Relaxed structures from a DFT study of the bcc Mo(110) / 4 atomic planes of bcc Ta(110) / bcc Mo(110) junction

They can include metastable forms and reference structures, such as a clean host or a free molecule. Learned potentials proposed many of the starting structures, and made any amorphous part.

The stack (Mo40Ta16), relaxed in r2SCAN under constraints:
56
Lattice="5.5462 0 0 -1.8487 5.229 0 0 0 43" pbc="T T F"
Mo 0.924 1.307 6.5
Mo 3.697 1.307 6.5
Mo 0 3.922 6.5
Mo 2.773 3.922 6.5
Mo 0 0 8.696
Mo 2.773 0 8.696
Mo -0.924 2.615 8.696
Mo 1.849 2.615 8.696
Mo 0.925 1.306 10.901
Mo 3.698 1.306 10.901
Mo 0.001 3.92 10.901
Mo 2.774 3.92 10.901
Mo -0.923 2.612 13.098
Mo 1.85 2.612 13.098
Mo -1.847 5.226 13.098
Mo 0.926 5.226 13.098
Mo 0.926 1.302 15.27
Mo 3.699 1.303 15.27
Mo 0.002 3.917 15.27
Mo 2.775 3.918 15.27
Ta -0.922 2.608 17.536
Ta 1.851 2.608 17.535
Ta -1.847 5.223 17.536
Ta 0.926 5.223 17.536
Ta 0.928 1.298 19.952
Ta 3.7 1.299 19.952
Ta 0.004 3.913 19.952
Ta 2.776 3.913 19.952
Ta -0.92 2.603 22.363
Ta 1.854 2.603 22.364
Ta -1.845 5.218 22.363
Ta 0.929 5.218 22.364
Ta 0.929 1.294 24.78
Ta 3.704 1.293 24.78
Ta 0.005 3.908 24.78
Ta 2.779 3.907 24.78
Mo -0.918 2.599 27.046
Mo 1.855 2.598 27.046
Mo -1.843 5.213 27.046
Mo 0.93 5.213 27.045
Mo 0.931 1.29 29.218
Mo 3.704 1.289 29.218
Mo 0.007 3.904 29.218
Mo 2.78 3.904 29.218
Mo -0.916 2.594 31.415
Mo 1.857 2.594 31.415
Mo -1.841 5.209 31.415
Mo 0.932 5.209 31.415
Mo 0.934 1.285 33.62
Mo 3.708 1.285 33.62
Mo 0.01 3.9 33.62
Mo 2.783 3.9 33.62
Mo -0.914 2.593 35.816
Mo 1.859 2.593 35.816
Mo -1.839 5.207 35.816
Mo 0.934 5.207 35.816

One of the parted halves (Mo20Ta16), relaxed in r2SCAN with the first 8 atoms held:
36
Lattice="5.5462 0 0 -1.8487 5.229 0 0 0 43" pbc="T T F"
Mo 0.924 1.307 6.5
Mo 3.697 1.307 6.5
Mo 0 3.922 6.5
Mo 2.773 3.922 6.5
Mo 0 0 8.696
Mo 2.773 0 8.696
Mo -0.924 2.615 8.696
Mo 1.849 2.615 8.696
Mo 0.925 1.307 10.9
Mo 3.698 1.307 10.899
Mo 0 3.922 10.899
Mo 2.773 3.922 10.899
Mo 0 0 13.096
Mo 2.774 0 13.096
Mo -0.924 2.615 13.096
Mo 1.849 2.615 13.096
Mo 0.925 1.308 15.268
Mo 3.698 1.308 15.269
Mo 0.001 3.922 15.269
Mo 2.774 3.922 15.269
Ta 0.001 0 17.535
Ta 2.774 0 17.535
Ta -0.924 2.615 17.535
Ta 1.849 2.615 17.535
Ta 0.926 1.308 19.955
Ta 3.699 1.307 19.955
Ta 0.001 3.922 19.955
Ta 2.774 3.922 19.955
Ta 0.001 0 22.347
Ta 2.774 0 22.346
Ta -0.923 2.615 22.346
Ta 1.85 2.615 22.346
Ta 0.925 1.308 24.688
Ta 3.698 1.307 24.687
Ta 0.001 3.923 24.687
Ta 2.774 3.922 24.688

One of the parted halves (Mo20), relaxed in r2SCAN with the first 8 atoms held:
20
Lattice="5.5462 0 0 -1.8487 5.229 0 0 0 43" pbc="T T F"
Mo 0.934 1.285 33.62
Mo 3.708 1.285 33.62
Mo 0.01 3.9 33.62
Mo 2.783 3.9 33.62
Mo -0.914 2.593 35.816
Mo 1.859 2.593 35.816
Mo -1.839 5.207 35.816
Mo 0.934 5.207 35.816
Mo -0.915 2.593 27.129
Mo 1.859 2.593 27.128
Mo -1.838 5.208 27.129
Mo 0.935 5.207 27.129
Mo 0.935 1.285 29.2
Mo 3.708 1.285 29.2
Mo 0.01 3.9 29.201
Mo 2.784 3.9 29.201
Mo -0.914 2.592 31.419
Mo 1.859 2.593 31.42
Mo -1.838 5.207 31.42
Mo 0.934 5.207 31.419
